Relaxed structures: GaSb/AlSb on In0.25Al0.75Sb(110)

Each layer is strained to the substrate's lattice, and an alloy is one quasirandom cell.

Bulk GaSb, strained in its (110) plane (GaSb), relaxed in r2SCAN+rVV10:
{"group": "Imm2", "cell": {"a": 4.271, "b": 4.423, "c": 6.255}, "sites": [["Ga", "2a", 0, 0, 0.2521], ["Sb", "2b", 0, 0.5, 0.4979]]}

Bulk AlSb, strained in its (110) plane (AlSb), relaxed in r2SCAN+rVV10:
{"group": "Imm2", "cell": {"a": 4.323, "b": 4.423, "c": 6.255}, "sites": [["Al", "2b", 0, 0.5, 0.2516], ["Sb", "2a", 0, 0, 0.4984]]}

A superlattice of the two layers (8 Al, 8 Ga and 16 Sb atoms), relaxed in r2SCAN:
32
Lattice="4.423 0 0 0 6.255 0 0 0 34.3738" pbc="T T T"
Sb 2.211 4.711 1.063
Ga 0 6.246 1.067
Sb 0 1.584 3.199
Ga 2.211 3.121 3.2
Sb 2.211 4.709 5.337
Ga 0 6.247 5.335
Sb 0 1.581 7.473
Ga 2.211 3.119 7.473
Sb 2.211 4.708 9.61
Ga 0 6.246 9.61
Sb 0 1.582 11.746
Ga 2.211 3.119 11.748
Sb 2.211 4.711 13.884
Ga 0 6.248 13.882
Sb 0 1.583 16.02
Ga 2.211 3.118 16.017
Sb 2.211 4.695 18.169
Al 0 6.24 18.168
Sb 0 1.568 20.33
Al 2.211 3.111 20.328
Sb 2.211 4.697 22.488
Al 0 6.24 22.489
Sb 0 1.57 24.649
Al 2.211 3.113 24.648
Sb 2.211 4.697 26.808
Al 0 6.24 26.808
Sb 0 1.569 28.969
Al 2.211 3.112 28.967
Sb 2.211 4.696 31.127
Al 0 6.239 31.129
Sb 0 1.568 33.288
Al 2.211 3.112 33.289
